Relaxed structures from a DFT study of SiH2Cl2 adsorbed on hydroxylated wurtzite ZnO(0001), with 5.6 bridging OH per nm²

They can include metastable forms and reference structures, such as a clean host or a free molecule. Learned potentials proposed many of the starting structures, and made any amorphous part.

A slab (Cl2H14O54SiZn48), relaxed in r2SCAN+rVV10 with the first 54 atoms held:
119
Lattice="11.174 0 0 -5.587 9.677 0 0 0 33" pbc="T T F"
H 0.863 1.576 5
H 6.45 1.576 5
H 0.863 4.802 5
H 6.45 4.801 5
H 0.863 8.027 5
H 6.45 8.027 5
O 0.86 1.577 5.964
O 6.447 1.577 5.964
O 3.672 3.197 5.997
O 9.259 3.197 5.997
O 0.86 4.803 5.964
O 6.447 4.803 5.964
O -1.915 6.423 5.997
O 3.672 6.423 5.997
O 0.86 8.028 5.964
O 6.447 8.029 5.964
O -1.915 9.648 5.997
O 3.672 9.649 5.997
Zn 4.475 1.585 6.592
Zn 10.062 1.585 6.592
Zn 1.898 3.19 6.626
Zn 7.486 3.19 6.626
Zn -1.112 4.81 6.592
Zn 4.475 4.81 6.592
Zn -3.688 6.416 6.626
Zn 1.899 6.416 6.626
Zn -1.112 8.036 6.592
Zn 4.475 8.036 6.592
Zn -3.688 9.642 6.626
Zn 1.898 9.642 6.626
O 4.606 1.587 8.586
O 10.193 1.587 8.586
O 1.752 3.179 8.559
O 7.339 3.179 8.559
O -0.981 4.812 8.586
O 4.606 4.812 8.586
O 1.752 6.405 8.559
O 7.339 6.405 8.559
O -0.981 8.038 8.586
O 4.606 8.038 8.586
O -3.836 9.63 8.559
O 1.752 9.63 8.559
Zn 3.638 3.2 9.166
Zn 9.225 3.2 9.166
Zn -1.949 6.425 9.166
Zn 3.638 6.425 9.166
Zn -1.949 9.651 9.166
Zn 3.638 9.651 9.166
Zn 0.864 1.565 9.272
Zn 6.451 1.565 9.272
Zn 0.864 4.791 9.272
Zn 6.451 4.79 9.272
Zn 0.864 8.016 9.272
Zn 6.451 8.016 9.272
O 9.179 3.191 11.119
O -1.993 6.424 11.113
O 3.596 6.388 11.138
O 3.574 9.629 11.125
O -1.995 9.66 11.137
O 0.862 1.557 11.219
O 3.594 3.169 11.151
O 0.887 4.82 11.215
O 6.458 4.832 11.231
O 0.896 8.01 11.224
O 6.469 8.056 11.22
O 6.474 1.579 11.257
Zn 10.127 1.565 11.692
Zn -1.025 4.81 11.668
Zn 4.552 4.787 11.736
Zn -1.022 8.037 11.671
Zn 4.555 8.018 11.682
Zn 4.562 1.565 11.758
Zn 1.743 3.183 11.893
Zn 7.379 3.228 11.905
Zn 7.381 6.455 11.914
Zn 1.782 9.612 11.947
Zn 1.795 6.41 11.979
Zn -3.799 9.65 11.976
O 10.044 1.552 13.614
O -1.057 4.797 13.584
O -1.028 8.027 13.583
O 4.521 7.991 13.6
O 4.597 1.56 13.731
O 4.561 4.695 13.693
O 1.698 3.171 13.87
O 7.387 3.316 13.919
O -3.743 6.517 13.9
O 1.811 -0.001 13.969
O 1.826 6.393 13.979
O 1.767 9.592 13.975
Zn 3.582 3.125 14.228
Zn 9.309 3.202 14.324
Zn -1.847 6.417 14.291
Zn 3.696 9.589 14.333
Zn 6.463 1.638 14.368
Zn 3.735 6.371 14.373
Zn -1.871 9.597 14.404
Zn 6.351 4.967 14.494
Zn 0.627 1.568 14.579
Zn 0.671 4.787 14.569
Zn 0.658 7.983 14.603
Zn 6.255 8.071 14.588
O 5.339 6.426 15.638
O -0.312 3.166 15.686
O -0.309 6.338 15.689
O 5.262 9.627 15.684
O -0.591 9.277 15.947
O 6.157 1.812 16.343
H 6.555 4.05 16.386
H 5.663 0.933 16.456
H -0.429 3.135 16.64
H -0.406 6.244 16.641
H 5.288 6.24 16.592
H -0.922 8.705 16.644
H 5.155 9.568 16.638
Cl 3.602 3.156 16.685
Si 5.709 3.18 17.285
Cl 5.357 5.108 18.46
H 5.897 2.515 18.586

A slab (Cl2H14O54SiZn48), relaxed in r2SCAN+rVV10 with the first 54 atoms held:
119
Lattice="11.174 0 0 -5.587 9.677 0 0 0 33" pbc="T T F"
H 0.863 1.576 5
H 6.45 1.576 5
H 0.863 4.802 5
H 6.45 4.801 5
H 0.863 8.027 5
H 6.45 8.027 5
O 0.86 1.577 5.964
O 6.447 1.577 5.964
O 3.672 3.197 5.997
O 9.259 3.197 5.997
O 0.86 4.803 5.964
O 6.447 4.803 5.964
O -1.915 6.423 5.997
O 3.672 6.423 5.997
O 0.86 8.028 5.964
O 6.447 8.029 5.964
O -1.915 9.648 5.997
O 3.672 9.649 5.997
Zn 4.475 1.585 6.592
Zn 10.062 1.585 6.592
Zn 1.898 3.19 6.626
Zn 7.486 3.19 6.626
Zn -1.112 4.81 6.592
Zn 4.475 4.81 6.592
Zn -3.688 6.416 6.626
Zn 1.899 6.416 6.626
Zn -1.112 8.036 6.592
Zn 4.475 8.036 6.592
Zn -3.688 9.642 6.626
Zn 1.898 9.642 6.626
O 4.606 1.587 8.586
O 10.193 1.587 8.586
O 1.752 3.179 8.559
O 7.339 3.179 8.559
O -0.981 4.812 8.586
O 4.606 4.812 8.586
O 1.752 6.405 8.559
O 7.339 6.405 8.559
O -0.981 8.038 8.586
O 4.606 8.038 8.586
O -3.836 9.63 8.559
O 1.752 9.63 8.559
Zn 3.638 3.2 9.166
Zn 9.225 3.2 9.166
Zn -1.949 6.425 9.166
Zn 3.638 6.425 9.166
Zn -1.949 9.651 9.166
Zn 3.638 9.651 9.166
Zn 0.864 1.565 9.272
Zn 6.451 1.565 9.272
Zn 0.864 4.791 9.272
Zn 6.451 4.79 9.272
Zn 0.864 8.016 9.272
Zn 6.451 8.016 9.272
O 3.571 3.181 11.119
O 9.157 3.186 11.141
O -1.988 6.434 11.131
O 3.583 6.402 11.128
O 3.613 9.619 11.126
O -1.969 9.661 11.126
O 0.859 1.581 11.208
O 6.483 1.567 11.248
O 0.86 4.817 11.216
O 6.488 4.807 11.249
O 0.884 8.002 11.223
O 6.479 8.049 11.233
Zn 4.56 1.599 11.714
Zn 10.136 1.575 11.714
Zn -1.04 4.802 11.709
Zn 4.55 4.787 11.666
Zn -1.02 8.044 11.715
Zn 4.56 8.001 11.698
Zn 1.809 0.009 11.912
Zn 1.745 3.199 11.92
Zn 7.39 6.444 11.919
Zn 1.806 9.598 11.904
Zn 7.367 3.182 11.97
Zn 1.78 6.395 11.978
O 10.072 1.537 13.634
O 4.565 4.718 13.587
O -1.131 4.802 13.628
O 4.581 7.914 13.638
O -1.046 8.083 13.644
O 4.58 1.657 13.653
O 1.86 0.065 13.891
O 1.7 3.206 13.873
O 1.857 9.535 13.898
O 1.815 6.378 13.965
O 7.395 6.513 13.965
O 7.308 3.177 14.064
Zn 3.582 3.185 14.3
Zn -1.845 6.452 14.339
Zn 3.753 9.555 14.325
Zn 3.754 0.038 14.385
Zn 6.363 1.433 14.421
Zn 9.272 3.166 14.374
Zn 6.33 4.903 14.399
Zn 3.721 6.317 14.352
Zn 6.369 8.177 14.392
Zn 0.661 1.613 14.63
Zn 0.635 4.773 14.646
Zn 0.703 7.976 14.595
O 5.411 0.052 15.672
O -0.379 3.157 15.678
O -0.295 6.427 15.697
O 5.319 9.485 15.655
O 5.109 5.819 15.832
O 3.995 3.478 16.255
H 4.449 4.369 16.266
H 1.917 4.571 16.499
H 5.265 0.203 16.61
H -0.362 3.2 16.648
H 5.384 6.379 16.564
H 5.321 9.588 16.611
H -0.366 6.353 16.654
Cl 2.304 1.432 16.872
Si 2.603 3.521 17.331
H 3.375 3.834 18.548
Cl 0.699 3.511 18.583

A slab (Cl2H14O54SiZn48), relaxed in r2SCAN+rVV10 with the first 54 atoms held:
119
Lattice="11.174 0 0 -5.587 9.677 0 0 0 33" pbc="T T F"
H 0.863 1.576 5
H 6.45 1.576 5
H 0.863 4.802 5
H 6.45 4.801 5
H 0.863 8.027 5
H 6.45 8.027 5
O 0.86 1.577 5.964
O 6.447 1.577 5.964
O 3.672 3.197 5.997
O 9.259 3.197 5.997
O 0.86 4.803 5.964
O 6.447 4.803 5.964
O -1.915 6.423 5.997
O 3.672 6.423 5.997
O 0.86 8.028 5.964
O 6.447 8.029 5.964
O -1.915 9.648 5.997
O 3.672 9.649 5.997
Zn 4.475 1.585 6.592
Zn 10.062 1.585 6.592
Zn 1.898 3.19 6.626
Zn 7.486 3.19 6.626
Zn -1.112 4.81 6.592
Zn 4.475 4.81 6.592
Zn -3.688 6.416 6.626
Zn 1.899 6.416 6.626
Zn -1.112 8.036 6.592
Zn 4.475 8.036 6.592
Zn -3.688 9.642 6.626
Zn 1.898 9.642 6.626
O 4.606 1.587 8.586
O 10.193 1.587 8.586
O 1.752 3.179 8.559
O 7.339 3.179 8.559
O -0.981 4.812 8.586
O 4.606 4.812 8.586
O 1.752 6.405 8.559
O 7.339 6.405 8.559
O -0.981 8.038 8.586
O 4.606 8.038 8.586
O -3.836 9.63 8.559
O 1.752 9.63 8.559
Zn 3.638 3.2 9.166
Zn 9.225 3.2 9.166
Zn -1.949 6.425 9.166
Zn 3.638 6.425 9.166
Zn -1.949 9.651 9.166
Zn 3.638 9.651 9.166
Zn 0.864 1.565 9.272
Zn 6.451 1.565 9.272
Zn 0.864 4.791 9.272
Zn 6.451 4.79 9.272
Zn 0.864 8.016 9.272
Zn 6.451 8.016 9.272
O 3.606 3.225 11.13
O 9.217 3.171 11.126
O -1.988 6.383 11.144
O 3.622 6.429 11.126
O 3.584 9.596 11.137
O -2.003 9.666 11.138
O 0.903 1.594 11.232
O 6.436 1.58 11.216
O 0.872 4.809 11.214
O 6.493 4.781 11.232
O 0.824 8.062 11.193
O 6.472 8.018 11.27
Zn 10.152 1.537 11.665
Zn 4.579 4.818 11.721
Zn -1.068 8.031 11.709
Zn 4.537 1.606 11.75
Zn -1.019 4.782 11.761
Zn 1.774 6.459 11.817
Zn 4.56 8.017 11.794
Zn 7.406 3.148 11.901
Zn 1.808 3.226 11.929
Zn 7.388 6.386 11.95
Zn 1.75 9.645 11.91
Zn -3.799 9.655 11.941
O 10.171 1.413 13.585
O -1.183 8.02 13.631
O 4.453 1.669 13.679
O -0.983 4.703 13.709
O 4.639 4.896 13.654
O 1.749 6.589 13.746
O 4.56 7.976 13.768
O 7.502 3.067 13.876
O 1.812 3.302 13.929
O 1.697 9.656 13.877
O 1.759 0.023 13.983
O 7.405 6.316 13.993
Zn 9.393 3.051 14.342
Zn 3.576 9.583 14.304
Zn 3.695 0.005 14.367
Zn 0.768 1.699 14.395
Zn 6.425 4.628 14.425
Zn -1.831 6.345 14.391
Zn 3.594 6.391 14.351
Zn 3.74 3.337 14.478
Zn 0.858 4.984 14.496
Zn 6.415 8.002 14.45
Zn 0.611 8.07 14.535
Zn 6.245 1.559 14.589
O -0.195 6.38 15.64
O 5.503 3.218 15.663
O -0.323 9.638 15.688
O -0.477 2.483 15.86
O 9.585 0.086 16.285
Cl 2.945 5.191 16.301
O 5.923 7.952 16.343
H 10.017 0.976 16.354
H -0.16 3.081 16.544
H 4.705 9.087 16.469
H 5.412 3.355 16.611
H -0.262 6.395 16.599
H -0.451 9.581 16.639
H 6.653 5.53 16.836
Si 6.593 6.931 17.356
Cl -2.554 7.424 17.593
H 6.013 6.951 18.715

A slab (Cl2H14O54SiZn48), relaxed in r2SCAN+rVV10 with the first 54 atoms held:
119
Lattice="11.174 0 0 -5.587 9.677 0 0 0 33" pbc="T T F"
H 0.863 1.576 5
H 6.45 1.576 5
H 0.863 4.802 5
H 6.45 4.801 5
H 0.863 8.027 5
H 6.45 8.027 5
O 0.86 1.577 5.964
O 6.447 1.577 5.964
O 3.672 3.197 5.997
O 9.259 3.197 5.997
O 0.86 4.803 5.964
O 6.447 4.803 5.964
O -1.915 6.423 5.997
O 3.672 6.423 5.997
O 0.86 8.028 5.964
O 6.447 8.029 5.964
O -1.915 9.648 5.997
O 3.672 9.649 5.997
Zn 4.475 1.585 6.592
Zn 10.062 1.585 6.592
Zn 1.898 3.19 6.626
Zn 7.486 3.19 6.626
Zn -1.112 4.81 6.592
Zn 4.475 4.81 6.592
Zn -3.688 6.416 6.626
Zn 1.899 6.416 6.626
Zn -1.112 8.036 6.592
Zn 4.475 8.036 6.592
Zn -3.688 9.642 6.626
Zn 1.898 9.642 6.626
O 4.606 1.587 8.586
O 10.193 1.587 8.586
O 1.752 3.179 8.559
O 7.339 3.179 8.559
O -0.981 4.812 8.586
O 4.606 4.812 8.586
O 1.752 6.405 8.559
O 7.339 6.405 8.559
O -0.981 8.038 8.586
O 4.606 8.038 8.586
O -3.836 9.63 8.559
O 1.752 9.63 8.559
Zn 3.638 3.2 9.166
Zn 9.225 3.2 9.166
Zn -1.949 6.425 9.166
Zn 3.638 6.425 9.166
Zn -1.949 9.651 9.166
Zn 3.638 9.651 9.166
Zn 0.864 1.565 9.272
Zn 6.451 1.565 9.272
Zn 0.864 4.791 9.272
Zn 6.451 4.79 9.272
Zn 0.864 8.016 9.272
Zn 6.451 8.016 9.272
O 9.17 3.146 11.137
O 3.583 3.216 11.138
O -1.957 6.398 11.126
O 3.605 6.451 11.13
O -1.989 9.61 11.144
O 3.621 9.656 11.126
O 6.411 1.611 11.193
O 0.902 4.821 11.232
O 6.434 4.807 11.215
O 0.871 8.036 11.214
O 6.492 8.007 11.232
O 0.884 1.568 11.27
Zn 4.519 1.581 11.708
Zn -1.023 4.764 11.665
Zn 4.577 8.045 11.721
Zn 7.36 0.008 11.819
Zn 10.145 1.567 11.793
Zn 4.536 4.833 11.751
Zn -1.019 8.008 11.76
Zn 1.787 3.205 11.941
Zn 7.336 3.195 11.91
Zn 7.406 6.374 11.9
Zn 1.807 6.453 11.929
Zn -3.787 9.613 11.948
O 4.402 1.572 13.63
O -1.004 4.64 13.585
O 7.333 0.139 13.748
O 4.451 4.898 13.68
O -0.983 7.93 13.709
O 4.636 8.124 13.654
O 10.144 1.526 13.767
O 7.282 3.206 13.877
O 7.501 6.294 13.874
O 1.81 6.528 13.929
O 1.758 3.249 13.983
O -3.77 9.543 13.992
Zn 9.161 3.133 14.304
Zn -1.782 6.278 14.342
Zn 0.825 1.552 14.45
Zn 3.694 3.233 14.368
Zn 0.766 4.925 14.395
Zn 6.424 7.855 14.422
Zn -1.833 9.573 14.387
Zn 3.591 9.619 14.351
Zn 6.195 1.621 14.535
Zn 3.738 6.565 14.479
Zn 0.856 8.211 14.5
Zn 6.244 4.788 14.589
O -0.204 9.609 15.642
O 5.264 3.191 15.688
O 5.505 6.451 15.664
O -0.479 5.709 15.86
O 0.328 1.494 16.34
O -1.593 3.312 16.285
Cl 2.935 8.413 16.299
H -1.16 4.202 16.354
H -0.888 2.635 16.47
H -0.163 6.307 16.546
H 5.135 3.135 16.639
H 5.415 6.588 16.611
H -0.276 9.63 16.6
H -4.467 8.776 16.871
Si 1.025 0.506 17.368
Cl 3.038 1.058 17.598
H 0.445 0.532 18.727
